Relaxed point defects in SnPCs (P63mc)

Each is one defect in a periodic cell, named by the atoms that it adds and removes. Nearby atoms may have rearranged, and its site needn't be the most stable one. Unless it was free, the lattice is the bulk crystal's, which may come from another functional.

P in place of one Cs atom (Cs17P19Sn18, charge -4), loosely relaxed in r2SCAN:
54
Lattice="12.2895 0 0 6.1448 10.643 0 0 0 13.9715" pbc="T T T"
Sn 8.404 7.177 0.025
Sn 14.32 3.537 0.058
Sn 12.274 7.111 0.099
Sn 10.286 10.631 0.082
P 6.201 5.959 1.078
P 16.31 9.517 1.138
P 8.168 2.296 1.19
P 4.158 2.387 1.276
P 14.384 5.951 1.272
P 8.303 9.501 1.269
P 12.301 9.456 1.313
P 12.325 2.405 1.35
P 10.328 5.988 1.372
Cs 6.184 8.33 3.534
Cs 8.205 4.745 3.598
Cs 4.225 4.798 3.649
Cs 10.215 1.171 3.685
Cs 14.377 8.288 3.747
Cs 2.14 1.18 3.758
Cs 6.146 1.174 3.776
Cs 12.363 4.801 3.811
Cs 10.275 8.334 3.788
Sn 10.191 3.547 6.844
Sn 2.137 3.563 6.89
Sn 8.149 7.096 6.949
Sn 14.266 10.607 6.939
Sn 18.408 10.609 6.871
Sn 6.127 3.543 6.991
Sn 4.092 7.089 6.996
Sn 12.265 7.158 6.961
Sn 10.23 10.61 6.975
P 10.208 1.182 8.033
P 12.303 4.7 8.001
P 1.994 1.202 8.082
P 6.107 1.178 8.247
P 8.187 4.725 8.179
P 6.126 8.292 8.208
P 4.119 4.739 8.268
P 10.169 8.246 8.263
P 14.328 8.259 8.254
Cs 10.419 5.516 10.735
Cs 3.779 2.314 10.799
Cs 8.299 2.304 10.751
Cs 14.142 5.644 10.775
Cs 12.212 9.381 10.797
Cs 8.005 9.706 10.84
Cs 16.412 9.67 10.767
Cs 6.244 5.961 10.857
P 11.602 2.085 11.717
Sn 12.189 0.317 13.684
Sn 10.394 3.385 13.725
Sn 6.171 3.506 13.936
Sn 16.352 7.154 13.919
Sn 14.241 10.618 13.959

P in place of one Cs atom (Cs17P19Sn18, charge +1, atomic moments summing to 0.5 μB), loosely relaxed in r2SCAN:
54
Lattice="12.2895 0 0 6.1448 10.643 0 0 0 13.9715" pbc="T T T"
Sn 4.065 0.001 0.039
Sn 12.281 7.071 0.044
Sn 14.354 10.637 0.036
Sn 12.289 0.058 0.052
Sn 10.305 3.501 0.056
Sn 14.279 3.504 0.061
P 6.131 5.894 1.09
P 8.192 2.36 1.235
P 10.223 5.902 1.235
P 12.282 9.456 1.22
P 4.089 2.356 1.26
P 14.33 5.901 1.252
P 8.182 9.45 1.264
P 16.389 9.453 1.258
P 12.289 2.355 1.39
Cs 6.166 1.177 3.714
Cs 4.177 4.768 3.688
Cs 8.135 4.763 3.676
Cs 6.16 8.184 3.675
Cs 10.267 8.278 3.722
Cs 14.358 8.286 3.715
Cs 2.118 1.152 3.814
Cs 10.196 1.159 3.802
Cs 12.288 4.804 3.795
Sn 2.141 3.649 6.848
Sn 6.13 10.481 6.837
Sn 10.117 3.633 6.863
Sn 6.143 3.513 7.042
Sn 8.264 7.124 7.027
Sn 16.34 7.125 7.03
Sn 12.327 7.578 7.028
Sn 10.62 10.476 7.058
Sn 14.018 10.481 7.074
P 1.78 1.328 8.094
P 10.498 1.318 8.121
P 12.279 4.389 8.202
P 4.082 4.738 8.23
P 8.188 4.745 8.245
P 6.158 8.266 8.218
P 10.245 8.292 8.443
P 6.157 1.237 8.466
P 14.38 8.292 8.458
P 12.293 2.322 9.058
Cs 3.813 2.336 10.81
Cs 8.452 2.345 10.831
Cs 10.352 5.724 10.827
Cs 14.185 5.712 10.829
Cs 6.116 5.891 10.822
Cs 8.08 9.676 10.796
Cs 16.501 9.669 10.821
Cs 12.29 9.469 10.97
Sn 6.132 3.476 13.944
Sn 8.218 7.124 13.946
Sn 16.327 7.121 13.948

P in place of one Cs atom (Cs17P19Sn18, charge -1, atomic moments summing to 0.4 μB), loosely relaxed in r2SCAN:
54
Lattice="12.2895 0 0 6.1448 10.643 0 0 0 13.9715" pbc="T T T"
Sn 4.089 0.002 0.037
Sn 8.177 0.01 0.036
Sn 12.269 0.062 0.03
Sn 14.29 3.542 0.046
Sn 10.257 3.559 0.061
Sn 12.271 7.081 0.05
P 6.128 5.897 1.135
P 8.183 9.462 1.247
P 16.365 9.459 1.249
P 4.099 2.368 1.257
P 8.175 2.368 1.278
P 12.276 2.384 1.347
P 10.223 5.935 1.306
P 14.331 5.921 1.278
P 12.277 9.46 1.267
Cs 4.151 4.753 3.739
Cs 8.137 4.762 3.748
Cs 6.152 8.209 3.663
Cs 2.099 1.192 3.757
Cs 6.144 1.187 3.799
Cs 10.219 1.182 3.787
Cs 12.302 4.819 3.81
Cs 10.228 8.344 3.821
Cs 14.366 8.318 3.787
Sn 6.164 10.521 6.823
Sn 14.334 3.636 6.913
Sn 10.233 3.653 6.872
Sn 12.288 7.278 6.942
Sn 6.138 3.527 7.039
Sn 8.196 7.12 7.001
Sn 16.367 7.108 7.005
Sn 14.21 10.631 7.129
Sn 4.157 0.032 7.172
P 12.28 4.846 7.988
P 10.526 1.326 8.136
P 4.084 4.743 8.231
P 8.203 4.739 8.206
P 6.134 8.28 8.213
P 1.661 1.366 8.25
P 10.229 8.294 8.295
P 14.336 8.276 8.307
P 6.143 1.23 8.422
P 12.193 1.679 9.625
Cs 10.39 5.679 10.696
Cs 14.153 5.661 10.717
Cs 3.809 2.329 10.793
Cs 8.526 2.329 10.769
Cs 6.14 5.879 10.762
Cs 8.078 9.592 10.8
Cs 16.456 9.562 10.784
Cs 12.277 9.418 10.866
Sn 6.147 3.491 13.943
Sn 16.33 7.109 13.945
Sn 8.226 7.103 13.96

P in place of one Cs atom (Cs17P19Sn18, charge -3, atomic moments summing to 0.4 μB), loosely relaxed in r2SCAN:
54
Lattice="12.2895 0 0 6.1448 10.643 0 0 0 13.9715" pbc="T T T"
Sn 10.224 3.534 0.01
Sn 10.216 10.64 0.047
Sn 14.283 10.632 0.032
Sn 14.302 3.521 0.061
Sn 12.27 7.071 0.053
P 6.154 5.923 1.195
P 16.346 9.444 1.234
P 4.106 2.354 1.3
P 8.151 2.352 1.271
P 12.258 2.361 1.31
P 10.231 5.912 1.306
P 14.333 5.916 1.297
P 12.257 9.444 1.286
P 8.184 9.462 1.284
Cs 2.08 1.191 3.811
Cs 10.233 1.173 3.752
Cs 8.183 4.731 3.789
Cs 4.161 4.761 3.755
Cs 12.319 4.784 3.843
Cs 6.128 8.294 3.76
Cs 10.213 8.271 3.818
Cs 14.352 8.334 3.837
Cs 6.214 1.145 3.869
Sn 0.07 0.065 6.883
Sn 2.127 3.585 6.866
Sn 10.316 3.586 6.868
Sn 8.166 7.114 6.946
Sn 12.304 7.231 6.893
Sn 10.311 10.62 6.903
Sn 6.155 3.534 7.008
Sn 16.368 7.133 7.01
Sn 8.3 0.079 7.236
P 12.341 4.813 7.943
P 2.115 1.207 8.005
P 8.229 4.725 8.14
P 4.131 4.757 8.212
P 6.134 8.334 8.163
P 10.199 8.272 8.201
P 6.114 1.184 8.253
P 14.322 8.27 8.268
P 10.735 1.482 8.475
P 11.596 1.952 10.329
Cs 10.415 5.464 10.649
Cs 3.798 2.344 10.694
Cs 14.168 5.637 10.671
Cs 6.224 5.953 10.697
Cs 12.187 9.393 10.745
Cs 7.903 9.799 10.69
Cs 8.211 2.31 10.767
Cs 16.344 9.519 10.816
Sn 12.272 0.028 13.965
Sn 6.121 3.526 13.97
Sn 8.244 7.119 13.963
Sn 16.351 7.074 13.957

P in place of one Sn atom (Cs18P19Sn17, charge +1), relaxed in r2SCAN:
54
Lattice="12.2895 0 0 6.1448 10.643 0 0 0 13.9715" pbc="T T T"
Sn 6.14 3.55 0
P 18.42 10.631 0.193
P 12.288 2.081 1.163
P 4.092 2.369 1.249
P 10.233 5.918 1.223
P 14.345 5.907 1.172
P 12.282 9.483 1.158
P 7.943 9.608 1.176
P 16.605 9.59 1.166
P 8.183 2.371 1.252
P 6.14 5.905 1.256
Cs 12.309 4.666 3.688
Cs 10.203 8.328 3.702
Cs 14.391 8.315 3.696
Cs 6.157 1.18 3.792
Cs 4.095 4.743 3.796
Cs 8.212 4.741 3.807
Cs 2.086 1.213 3.888
Cs 10.232 1.205 3.877
Cs 6.153 8.255 3.884
Sn 0.009 0.01 6.994
Sn 6.149 3.556 6.953
Sn 10.268 3.569 6.985
Sn 14.329 3.572 6.99
Sn 8.221 7.116 6.986
Sn 12.301 7.1 6.971
Sn 16.373 7.116 6.99
Sn 10.251 10.632 6.986
Sn 14.346 10.628 6.986
P 2.057 1.193 8.207
P 6.154 1.189 8.184
P 10.248 1.194 8.203
P 4.103 4.743 8.19
P 8.201 4.74 8.183
P 12.298 4.745 8.238
P 6.153 8.287 8.205
P 10.26 8.285 8.229
P 14.335 8.283 8.235
Cs 4.114 2.361 10.675
Cs 8.173 2.364 10.68
Cs 6.146 5.881 10.683
Cs 10.227 5.895 10.732
Cs 12.28 2.298 10.778
Cs 14.345 5.89 10.755
Cs 8.15 9.459 10.765
Cs 12.284 9.465 10.758
Cs 16.419 9.466 10.765
Sn 4.024 0.072 13.932
Sn 8.238 0.068 13.93
Sn 2.074 3.463 13.93
Sn 10.197 3.502 13.949
Sn 4.168 7.1 13.934
Sn 12.28 7.094 13.919
Sn 8.125 7.089 13.952

Cs in place of one P atom (Cs19P17Sn18, charge +2), relaxed in r2SCAN:
54
Lattice="12.2895 0 0 6.1448 10.643 0 0 0 13.9715" pbc="T T T"
Sn 6.078 3.506 0.044
Sn 8.158 7.104 0.082
Sn 16.367 7.094 0.068
P 12.301 9.496 1.141
Cs 12.34 2.128 1.219
P 8.303 2.392 1.237
P 3.946 2.374 1.294
P 14.297 5.848 1.262
P 6.121 5.876 1.283
P 10.236 5.922 1.288
P 8.141 9.518 1.305
P 16.444 9.541 1.276
Cs 6.155 1.197 3.688
Cs 10.28 8.329 3.724
Cs 14.337 8.298 3.715
Cs 4.115 4.757 3.836
Cs 8.172 4.755 3.823
Cs 6.144 8.232 3.821
Cs 12.278 4.862 4.014
Cs 10.091 1.135 4.129
Cs 2.189 1.114 4.157
Sn 8.213 7.119 6.949
Sn 12.299 7.132 6.931
Sn 6.148 3.542 6.962
Sn 10.221 3.585 6.974
Sn 14.354 3.584 6.969
Sn 16.374 7.116 6.952
Sn 6.135 10.614 6.963
Sn 10.308 10.633 6.96
Sn 14.293 10.633 6.96
P 2.059 1.184 8.119
P 10.226 1.193 8.139
P 6.157 1.174 8.196
P 4.108 4.753 8.18
P 8.181 4.759 8.184
P 12.292 4.752 8.153
P 6.148 8.266 8.185
P 10.284 8.296 8.161
P 14.309 8.295 8.166
Cs 4.108 2.307 10.602
Cs 8.146 2.337 10.641
Cs 12.277 2.355 10.625
Cs 10.25 5.97 10.614
Cs 14.305 5.966 10.621
Cs 8.264 9.43 10.583
Cs 16.309 9.446 10.588
Cs 6.127 5.904 10.849
Cs 12.284 9.462 10.792
Sn 6.156 9.652 13.618
Sn 2.705 3.936 13.653
Sn 9.643 3.951 13.701
Sn 4.035 0.03 13.946
Sn 8.254 0.033 13.919
Sn 12.276 7.075 13.944

Cs in place of one P atom (Cs19P17Sn18, charge -2), relaxed in r2SCAN:
54
Lattice="12.2895 0 0 6.1448 10.643 0 0 0 13.9715" pbc="T T T"
Sn 3.941 0.081 0.031
Sn 12.284 6.924 0.022
Sn 8.331 0.081 0.075
Sn 6.191 3.508 0.06
Sn 8.232 7.113 0.079
Sn 16.376 7.145 0.061
Cs 12.423 2.465 1.077
P 12.281 9.457 1.054
P 6.159 5.914 1.188
P 3.874 2.339 1.321
P 14.204 5.743 1.311
P 10.297 5.795 1.291
P 8.117 9.542 1.296
P 8.342 2.376 1.38
P 16.459 9.542 1.364
Cs 10.278 8.287 3.528
Cs 6.13 1.154 3.551
Cs 14.308 8.262 3.559
Cs 4.134 4.743 3.655
Cs 8.169 4.774 3.723
Cs 6.166 8.208 3.724
Cs 10.144 1.109 4.05
Cs 2.124 1.085 4.066
Cs 12.251 4.842 4.078
Sn 6.135 3.532 6.97
Sn 2.088 3.568 6.997
Sn 10.201 3.569 7
Sn 8.231 7.129 6.988
Sn 16.36 7.105 6.971
Sn 12.276 7.153 6.977
Sn 6.138 10.605 7.001
Sn 10.274 10.615 6.973
Sn 14.302 10.63 6.957
P 6.146 1.144 8.214
P 2.052 1.18 8.193
P 10.228 1.184 8.191
P 12.291 4.741 8.186
P 4.123 4.753 8.231
P 8.157 4.762 8.221
P 6.141 8.243 8.226
P 14.299 8.311 8.217
P 10.281 8.31 8.261
Cs 4.133 2.313 10.693
Cs 8.131 2.335 10.684
Cs 10.227 5.942 10.726
Cs 14.327 5.984 10.704
Cs 8.211 9.429 10.729
Cs 16.335 9.452 10.693
Cs 12.274 2.361 10.884
Cs 12.289 9.473 11.064
Cs 6.121 5.918 11.171
Sn 2.896 4.029 13.542
Sn 9.466 3.941 13.609
Sn 6.108 9.768 13.615

Cs in place of one P atom (Cs19P17Sn18, charge +1, atomic moments summing to 0.4 μB), relaxed in r2SCAN:
54
Lattice="12.2895 0 0 6.1448 10.643 0 0 0 13.9715" pbc="T T T"
Sn 6.124 3.489 0.049
Sn 8.216 7.09 0.04
Sn 16.325 7.096 0.052
P 12.297 9.49 1.132
Cs 12.305 2.224 1.2
P 6.132 5.895 1.21
P 3.965 2.363 1.283
P 8.304 2.381 1.27
P 14.26 5.833 1.297
P 10.283 5.873 1.304
P 8.151 9.512 1.287
P 16.431 9.519 1.277
Cs 6.154 1.202 3.667
Cs 10.289 8.313 3.671
Cs 14.324 8.29 3.684
Cs 4.131 4.763 3.773
Cs 8.169 4.767 3.769
Cs 6.154 8.23 3.765
Cs 2.185 1.1 4.11
Cs 10.09 1.108 4.109
Cs 12.274 4.84 4.074
Sn 8.217 7.124 6.949
Sn 12.295 7.14 6.931
Sn 6.146 3.55 6.966
Sn 2.086 3.578 6.968
Sn 10.2 3.576 6.976
Sn 16.374 7.117 6.956
Sn 6.139 10.616 6.969
Sn 10.303 10.637 6.96
Sn 14.289 10.634 6.969
P 2.061 1.187 8.138
P 12.291 4.743 8.142
P 6.151 1.176 8.206
P 10.227 1.189 8.154
P 4.116 4.761 8.2
P 8.172 4.77 8.2
P 6.15 8.266 8.191
P 10.286 8.304 8.174
P 14.304 8.297 8.179
Cs 4.113 2.318 10.629
Cs 8.143 2.343 10.644
Cs 10.259 5.97 10.619
Cs 14.297 5.964 10.625
Cs 8.259 9.432 10.606
Cs 16.315 9.439 10.608
Cs 12.272 2.343 10.681
Cs 12.286 9.464 10.838
Cs 6.125 5.92 10.95
Sn 2.7 3.948 13.645
Sn 6.153 9.703 13.602
Sn 9.594 3.964 13.652
Sn 8.267 0.041 13.944
Sn 4.021 0.034 13.951
Sn 12.279 7.041 13.961

Cs in place of one P atom (Cs19P17Sn18, charge -1, atomic moments summing to 0.4 μB), loosely relaxed in r2SCAN:
54
Lattice="12.2895 0 0 6.1448 10.643 0 0 0 13.9715" pbc="T T T"
Sn 3.952 0.081 0.019
Sn 8.297 0.053 0.035
Sn 12.289 6.938 0.016
Sn 6.255 3.5 0.074
Sn 8.232 7.111 0.068
Sn 16.419 7.193 0.068
Cs 12.362 2.403 1.145
P 12.271 9.46 1.07
P 6.17 5.914 1.21
P 3.885 2.353 1.331
P 8.339 2.362 1.329
P 14.201 5.75 1.341
P 10.307 5.797 1.288
P 8.118 9.549 1.289
P 16.438 9.544 1.338
Cs 10.271 8.285 3.546
Cs 6.132 1.159 3.588
Cs 14.295 8.27 3.599
Cs 4.135 4.758 3.711
Cs 8.177 4.769 3.73
Cs 6.17 8.22 3.736
Cs 2.135 1.08 4.085
Cs 10.14 1.11 4.065
Cs 12.245 4.846 4.113
Sn 6.138 3.538 6.973
Sn 2.088 3.567 6.998
Sn 10.192 3.563 7.002
Sn 8.227 7.124 6.982
Sn 16.362 7.109 6.976
Sn 12.277 7.163 6.978
Sn 6.137 10.604 7.005
Sn 10.283 10.615 6.975
Sn 14.302 10.632 6.964
P 2.055 1.179 8.186
P 6.148 1.151 8.213
P 10.227 1.182 8.195
P 12.285 4.741 8.172
P 4.121 4.754 8.233
P 8.158 4.761 8.224
P 6.144 8.244 8.224
P 14.3 8.314 8.217
P 10.276 8.31 8.251
Cs 4.128 2.31 10.671
Cs 8.132 2.327 10.679
Cs 10.233 5.95 10.696
Cs 14.304 5.97 10.665
Cs 8.217 9.425 10.708
Cs 16.328 9.439 10.679
Cs 12.272 2.356 10.821
Cs 12.28 9.466 11.005
Cs 6.134 5.911 11.116
Sn 2.851 4.025 13.637
Sn 9.503 3.954 13.592
Sn 6.119 9.775 13.601

Cs in place of one Sn atom (Cs19P18Sn17, charge -1), loosely relaxed in r2SCAN:
54
Lattice="12.2895 0 0 6.1448 10.643 0 0 0 13.9715" pbc="T T T"
Sn 10.351 3.538 0.044
Sn 14.232 3.537 0.031
Sn 8.243 7.203 0.047
Sn 16.331 7.203 0.043
Sn 14.401 10.547 0.036
Sn 10.177 10.558 0.026
P 4.087 2.359 1.148
P 8.207 2.354 1.16
P 6.145 5.939 1.167
P 10.231 5.907 1.196
P 14.336 5.905 1.176
P 12.282 9.464 1.166
P 12.301 2.547 1.408
P 8.378 9.378 1.435
P 16.191 9.355 1.45
Cs 6.163 1.179 3.638
Cs 4.113 4.734 3.647
Cs 2.098 1.211 3.716
Cs 10.254 1.2 3.71
Cs 8.203 4.723 3.666
Cs 6.171 8.282 3.708
Cs 12.301 4.828 3.793
Cs 10.344 8.216 3.819
Cs 14.241 8.222 3.844
Sn 4.14 0.03 6.988
Sn 8.156 0.04 6.988
Sn 12.296 0.018 6.959
Sn 2.076 3.592 6.993
Sn 6.144 3.554 7.024
Sn 10.216 3.594 6.991
Sn 4.099 7.055 6.976
Sn 8.205 7.058 6.983
Sn 12.287 7.088 7.003
P 2.066 1.207 8.198
P 10.235 1.208 8.195
P 12.288 4.753 8.234
P 6.148 8.275 8.183
P 10.258 8.278 8.203
P 14.331 8.28 8.184
P 6.147 1.201 8.297
P 4.105 4.74 8.291
P 8.184 4.736 8.289
Cs 8.27 9.392 10.545
Cs 16.277 9.398 10.526
Cs 12.281 2.456 10.587
Cs 14.332 5.917 10.839
Cs 12.286 9.439 10.825
Cs 4.064 2.348 10.877
Cs 8.215 2.347 10.883
Cs 6.135 5.947 10.881
Cs 10.214 5.905 10.859
Cs 6.115 10.583 13.355
Sn 6.151 3.559 13.947
Sn 12.277 7.086 13.966

Sn in place of one P atom (Cs18P17Sn19, charge -1), loosely relaxed in r2SCAN:
54
Lattice="12.2895 0 0 6.1448 10.643 0 0 0 13.9715" pbc="T T T"
Sn 8.197 0.002 0.004
Sn 8.234 7.113 -0.001
P 4.122 2.357 1.224
P 8.139 2.359 1.24
Sn 12.263 2.363 1.183
P 6.141 5.909 1.172
P 10.235 5.922 1.238
P 14.343 5.935 1.228
P 8.197 9.448 1.227
P 16.361 9.417 1.231
P 12.281 9.452 1.201
Cs 4.12 4.732 3.698
Cs 8.217 4.727 3.711
Cs 6.167 8.29 3.709
Cs 10.251 8.28 3.732
Cs 14.339 8.28 3.75
Cs 10.181 1.135 3.763
Cs 2.125 1.172 3.769
Cs 6.147 1.162 3.753
Cs 12.325 4.787 3.806
Sn 0.006 0.009 6.986
Sn 4.095 0.008 6.997
Sn 8.194 0.012 6.993
Sn 2.072 3.558 6.993
Sn 6.15 3.563 6.979
Sn 10.238 3.554 6.984
Sn 4.105 7.103 6.975
Sn 8.198 7.103 6.977
Sn 12.291 7.113 6.993
P 2.045 1.198 8.234
P 6.143 1.193 8.218
P 10.251 1.194 8.226
P 8.191 4.745 8.224
P 12.297 4.729 8.213
P 4.117 4.751 8.23
P 6.15 8.28 8.217
P 10.244 8.29 8.223
P 14.342 8.29 8.215
Cs 4.107 2.348 10.75
Cs 8.17 2.331 10.735
Cs 10.252 5.923 10.731
Cs 14.321 5.922 10.736
Cs 8.208 9.441 10.744
Cs 16.361 9.438 10.738
Cs 12.286 9.451 10.78
Cs 12.27 2.362 10.888
Cs 6.147 5.908 10.857
Sn 2.21 3.645 13.888
Sn 10.026 3.66 13.887
Sn 6.135 10.421 13.889
Sn 4.077 0.005 13.967
Sn 6.14 3.497 13.959
Sn 12.284 7.069 13.97
Sn 16.34 7.111 13.955

Sn in place of one Cs atom (Cs17P18Sn19, charge +1), relaxed in r2SCAN:
54
Lattice="12.2895 0 0 6.1448 10.643 0 0 0 13.9715" pbc="T T T"
Sn 12.285 0.047 0.001
Sn 10.269 3.518 0.019
Sn 14.279 3.496 0.01
Sn 12.27 7.1 0.03
Sn 10.251 10.62 0.032
Sn 14.311 10.625 0.034
P 6.141 5.906 1.135
P 4.087 2.35 1.226
P 8.178 2.353 1.232
P 10.225 5.909 1.232
P 14.328 5.89 1.204
P 8.187 9.453 1.222
P 16.384 9.455 1.216
P 12.277 2.348 1.298
P 12.282 9.447 1.285
Cs 8.167 4.749 3.688
Cs 4.15 4.757 3.674
Cs 12.301 4.758 3.727
Cs 6.161 8.227 3.682
Cs 14.391 8.268 3.728
Cs 2.076 1.178 3.752
Cs 6.134 1.197 3.757
Cs 10.221 1.176 3.753
Cs 10.23 8.289 3.767
Sn 2.144 3.634 6.864
Sn 10.165 3.618 6.878
Sn 6.14 10.548 6.864
Sn 6.148 3.569 7.011
Sn 4.11 7.108 7.006
Sn 8.19 7.104 7.005
Sn 4.127 0.012 7.116
Sn 8.145 -0.001 7.104
Sn 12.305 7.115 7.096
P 1.929 1.283 8.122
P 10.36 1.265 8.14
P 12.305 4.582 8.171
P 6.146 1.216 8.315
P 8.194 4.745 8.252
P 4.103 4.752 8.255
P 6.149 8.299 8.253
P 10.249 8.277 8.28
P 14.342 8.281 8.281
Sn 12.293 2.328 9.738
Cs 10.33 5.78 10.809
Cs 6.148 5.914 10.813
Cs 8.151 9.577 10.801
Cs 16.423 9.555 10.846
Cs 3.967 2.358 10.855
Cs 8.321 2.358 10.866
Cs 14.271 5.808 10.861
Cs 12.283 9.448 10.852
Sn 8.217 7.104 13.931
Sn 16.357 7.101 13.938
Sn 6.135 3.505 13.951

One Cs vacancy (Cs37P38Sn38, charge -1), relaxed in r2SCAN:
113
Lattice="-4.0965 -7.0953 13.9715 -10.2413 -3.5477 -13.9715 2.0482 -17.7384 0" pbc="T T T"
P -8.189 -18.917 -12.763
Cs -6.137 -20.102 -10.211
Cs -8.194 -16.552 -10.207
Cs -10.238 -13.016 -10.209
Cs -8.182 -9.471 -10.208
Cs -10.237 -5.924 -10.218
Sn -8.189 -21.291 -7.07
Sn -10.241 -17.739 -7.065
Sn -6.134 -17.733 -7.066
Sn -8.192 -14.214 -7.013
Sn -4.085 -14.186 -6.99
Sn -10.237 -10.669 -6.979
Sn -6.139 -10.664 -6.964
Sn -8.185 -7.103 -6.995
Sn -6.159 -3.533 -7.011
P -8.189 -23.647 -5.795
P -10.194 -20.082 -5.833
P -6.183 -20.08 -5.841
P -8.19 -16.603 -5.839
P -4.098 -16.56 -5.789
P -10.237 -13.042 -5.753
P -12.286 -9.469 -5.761
P -8.196 -9.471 -5.756
P -4.122 -2.353 -5.752
P -6.148 -13.043 -5.75
P -4.096 -9.459 -5.742
P -6.17 -5.892 -5.75
Cs -10.142 -22.297 -3.236
Cs -6.246 -22.284 -3.237
Cs -12.081 -18.925 -3.236
Cs -4.293 -18.926 -3.238
Cs -10.133 -15.55 -3.242
Cs -6.244 -15.55 -3.234
Cs -2.075 -15.391 -3.225
Cs -12.274 -11.854 -3.218
Cs -8.194 -11.857 -3.214
Cs -4.111 -11.853 -3.216
Cs -6.16 -8.25 -3.216
Cs -2.014 -8.279 -3.215
Cs -10.238 -8.245 -3.23
Cs -4.119 -4.717 -3.214
Sn -10.239 -24.809 -0.015
Sn -12.289 -21.287 -0.003
Sn -4.088 -21.283 -0.003
Sn -8.192 -21.235 0.001
Sn -10.198 -17.759 0.008
Sn -6.184 -17.76 0.007
Sn -2.068 -17.753 -0.015
Sn -12.262 -14.207 -0.01
Sn -8.19 -14.192 0.004
Sn -4.12 -14.201 -0.013
Sn -0.005 -14.193 -0.019
Sn -10.237 -10.633 -0.016
Sn -6.149 -10.637 -0.014
Sn -2.053 -10.648 -0.013
Sn -8.191 -7.064 -0.016
Sn -4.088 -7.094 -0.013
Sn 0.025 -7.11 -0.014
Sn -2.037 -3.557 -0.014
P -10.24 -22.458 1.232
P -6.133 -22.452 1.23
P -12.281 -18.927 1.236
P -4.098 -18.926 1.237
P 0.002 -18.923 1.209
P -10.227 -15.374 1.243
P -6.149 -15.372 1.242
P -2.055 -15.376 1.207
P -12.285 -11.825 1.207
P -8.191 -11.815 1.224
P -4.104 -11.825 1.215
P -0.007 -11.83 1.219
P -10.236 -8.264 1.208
P -6.143 -8.267 1.214
P -2.04 -8.279 1.216
P -4.083 -4.732 1.224
P 0.014 -4.739 1.214
P -8.189 -18.919 1.302
Cs -8.181 -23.632 3.746
Cs -10.246 -20.112 3.776
Cs -6.134 -20.1 3.783
Cs -2.039 -20.099 3.765
Cs -4.093 -16.561 3.757
Cs -0.002 -16.554 3.757
Cs -8.191 -16.549 3.788
Cs -10.245 -12.999 3.764
Cs -6.15 -13.005 3.769
Cs -2.059 -13.01 3.756
Cs -8.2 -9.451 3.76
Cs -4.1 -9.46 3.759
Cs -6.142 -5.906 3.763
Cs -2.037 -5.915 3.764
Sn -6.137 -24.831 6.975
Sn -4.07 -21.274 6.995
Sn -6.124 -17.723 7.006
Sn -2.021 -17.726 6.962
Sn -8.21 -14.18 7.003
Sn -4.101 -14.191 6.975
Sn -6.163 -10.632 6.994
Sn -2.05 -10.642 6.976
Sn -4.096 -7.095 6.985
Sn -2.044 -3.552 6.975
P -4.091 -23.647 8.215
P -6.131 -20.1 8.218
P -2.02 -20.086 8.22
P -4.063 -16.543 8.222
P -6.15 -13.003 8.215
P -2.043 -13.014 8.177
P -4.102 -9.46 8.212
Cs -4.062 -11.845 10.741
Cs -2.029 -22.447 10.754
Cs -4.066 -18.906 10.76
Cs -6.17 -8.281 10.756
Sn -4.096 -7.096 13.948
